Relaxed structures from a DFT study of the aqueous cleavage of the Ga-Sb bond of GaCl2(H2O)-SbH2 (a cluster model of GaSb) by HBr; 3 further explicit waters, its parts already together

They can include metastable forms and fragments. Learned potentials proposed many of the starting structures.

The reactants' complex (1 Br, 2 Cl, 1 Ga, 11 H, 4 O and 1 Sb atoms, singlet), relaxed in B3LYP-D4 in a continuum of water:
20
pbc="F F F"
O 2.052 0.321 1.282
Ga -0.33 1.129 -1.798
Cl -1.138 1.062 -3.895
Cl 1.666 0.034 -1.922
Sb -0.559 3.349 -0.415
Br -2.479 0.436 2.03
O 0.198 -1.259 1.935
O -0.264 -2.608 -0.266
O -1.469 -0.293 -0.956
H 0.967 -0.59 1.693
H 2.078 0.268 0.303
H 0.586 4.117 -1.446
H 0.692 2.854 0.657
H 0.06 -1.851 1.126
H 0.517 -2.89 -0.771
H -0.649 -0.718 2.039
H 1.779 1.237 1.465
H -0.825 -3.397 -0.181
H -1.042 -1.18 -0.81
H -1.84 -0.022 -0.07

The products' complex (1 Br, 2 Cl, 1 Ga, 11 H, 4 O and 1 Sb atoms, singlet), relaxed in B3LYP-D4 in a continuum of water:
20
pbc="F F F"
O 1.246 -1.187 0.639
Ga -0.293 -2.342 0.602
Cl 0.535 -4.364 0.329
Cl -1.253 -2.085 2.564
Sb -3.034 1.44 0.882
Br -1.673 -1.7 -1.192
O 1.607 1.515 -1.783
O 2.582 -1.007 -1.548
O 0.647 1.356 0.858
H 1.801 -1.193 -0.225
H 1.024 -0.217 0.806
H -4.026 0.127 1.362
H -4.102 2.591 1.58
H -3.809 1.554 -0.645
H 2.257 2.227 -1.883
H 1.278 1.595 -0.86
H 2.209 -1.569 -2.245
H 2.288 -0.083 -1.766
H -0.321 1.472 0.944
H 1.038 1.87 1.583

An intermediate (1 Br, 2 Cl, 1 Ga, 11 H, 4 O and 1 Sb atoms, singlet), relaxed in B3LYP-D4 in a continuum of water:
20
pbc="F F F"
O -0.601 2.621 0.828
Ga -0.086 0.223 -2.53
Cl 1.883 1.251 -1.949
Cl -1.645 1.863 -2.128
Sb -0.593 -1.98 -1.17
Br 0.007 0.081 -4.947
O -1.693 -1.113 2.258
O 2.191 -0.455 0.764
O 0.255 0.571 2.112
H 0.102 3.28 0.712
H -0.893 2.397 -0.08
H 0.957 -2.625 -1.537
H -1.293 -2.741 -2.541
H 1.014 0.136 1.576
H -1.585 -1.76 2.974
H -1.633 -1.634 1.434
H 2.173 -0.004 -0.106
H 2.035 -1.392 0.561
H -0.082 1.384 1.581
H -0.512 -0.102 2.187

An intermediate (1 Br, 2 Cl, 1 Ga, 11 H, 4 O and 1 Sb atoms, singlet), relaxed in B3LYP-D4 in a continuum of water:
20
pbc="F F F"
O 0.879 0.929 -1.77
Ga 1.252 1.436 2.262
Cl 1.972 2.92 0.76
Cl 2.613 -0.332 2.244
Sb -1.213 0.669 1.629
Br 1.283 2.411 4.417
O 1.664 -1.497 -0.757
O -1.672 -0.011 -2.111
O -0.882 -2.475 -1.154
H 1.242 0.09 -1.391
H 1.077 1.608 -1.103
H -2.263 0.691 2.938
H -1.978 1.628 0.486
H -1.247 -1.634 -1.528
H 0.776 -1.928 -0.817
H 1.82 -1.345 0.19
H -0.799 0.435 -1.969
H -2.27 0.405 -1.472
H -1.342 -0.889 1.029
H -0.913 -3.113 -1.883

An intermediate (1 Br, 2 Cl, 1 Ga, 11 H, 4 O and 1 Sb atoms, singlet), relaxed in B3LYP-D4 in a continuum of water:
20
pbc="F F F"
O 1.255 1.243 0.125
Ga 1.302 0.671 -1.702
Cl 1.307 2.552 -2.862
Cl 3.172 -0.459 -1.965
Sb -0.88 -0.727 -2.233
Br -0.037 -2.816 0.849
O 2.06 -0.533 1.817
O -2.029 -0.42 1.925
O -1.119 1.878 0.837
H 0.317 1.529 0.435
H 1.601 0.558 0.799
H -2.086 -0.657 -1.075
H -0.665 -2.354 -2.561
H -1.637 -0.146 -3.618
H 2.975 -0.806 1.642
H 1.504 -1.313 1.569
H -1.466 -1.162 1.6
H -2.928 -0.648 1.639
H -1.149 2.555 1.531
H -1.498 1.055 1.249
